Relaxed crystal structures

CrSnO4 (C2/m), relaxed in r2SCAN+U:
{"group": "C2/m", "cell": {"a": 6.552, "b": 6.492, "c": 3.063, "beta": 91.56}, "sites": [["Cr", "2a", 0, 0, 0], ["Sn", "2d", 0, 0.5, 0.5], ["O", "4g", 0, 0.2942, 0], ["O", "4i", 0.1825, 0, 0.4882]]}

InCrO3 (R3c), relaxed in r2SCAN+U:
{"group": "R3c", "cell": {"a": 5.263, "c": 13.772}, "sites": [["Cr", "6a", 0, 0, 0], ["In", "6a", 0, 0, 0.2861], ["O", "18b", 0.0563, 0.3514, 0.0719]]}

Cd3Cr2O6 (C2/m), relaxed in r2SCAN+U:
{"group": "C2/m", "cell": {"a": 5.272, "b": 9.51, "c": 5.59, "beta": 107.84}, "sites": [["Cr", "4g", 0, 0.1639, 0], ["Cd", "2b", 0, 0.5, 0], ["Cd", "4h", 0, 0.34, 0.5], ["O", "4i", 0.2102, 0, 0.2128], ["O", "8j", 0.2426, 0.3083, 0.208]]}

InCrO3 (R-3), relaxed in r2SCAN+U:
{"group": "R-3", "cell": {"a": 5.242, "c": 14.136}, "sites": [["Cr", "6c", 0, 0, 0.1555], ["In", "6c", 0, 0, 0.3629], ["O", "18f", 0.3091, 0.0219, 0.245]]}

Cd2Cr2O5 (C2/m), relaxed in r2SCAN+U:
{"group": "C2/m", "cell": {"a": 12.734, "b": 3.042, "c": 7.337, "beta": 132.22}, "sites": [["Cr", "4i", 0.1975, 0, 0.1002], ["Cd", "4i", 0.5883, 0, 0.335], ["O", "2a", 0, 0, 0], ["O", "4i", 0.7699, 0, 0.3425], ["O", "4i", 0.6374, 0, 0.871]]}

Cd3Cr2O6 (C2/m), relaxed in r2SCAN+U:
{"group": "C2/m", "cell": {"a": 11.133, "b": 3.057, "c": 9.068, "beta": 118.04}, "sites": [["Cd", "2b", 0, 0.5, 0], ["Cd", "4i", 0.6154, 0, 0.7213], ["Cr", "4i", 0.3354, 0.5, 0.649], ["O", "4i", 0.293, 0, 0.7667], ["O", "4i", 1.0273, 0, 0.8226], ["O", "4i", 0.6359, 0, 0.4747]]}

Cd3Cr2O6 (C2/m), relaxed in r2SCAN+U:
{"group": "C2/m", "cell": {"a": 15.815, "b": 3.065, "c": 5.709, "beta": 107.62}, "sites": [["Cd", "2a", 0, 0, 0], ["Cd", "4i", 0.6136, 0, 0.4984], ["Cr", "4i", 0.328, 0, -0.0239], ["O", "4i", 0.4528, 0, 0.2171], ["O", "4i", 0.8017, 0, 0.1761], ["O", "4i", 0.148, 0, 0.2365]]}
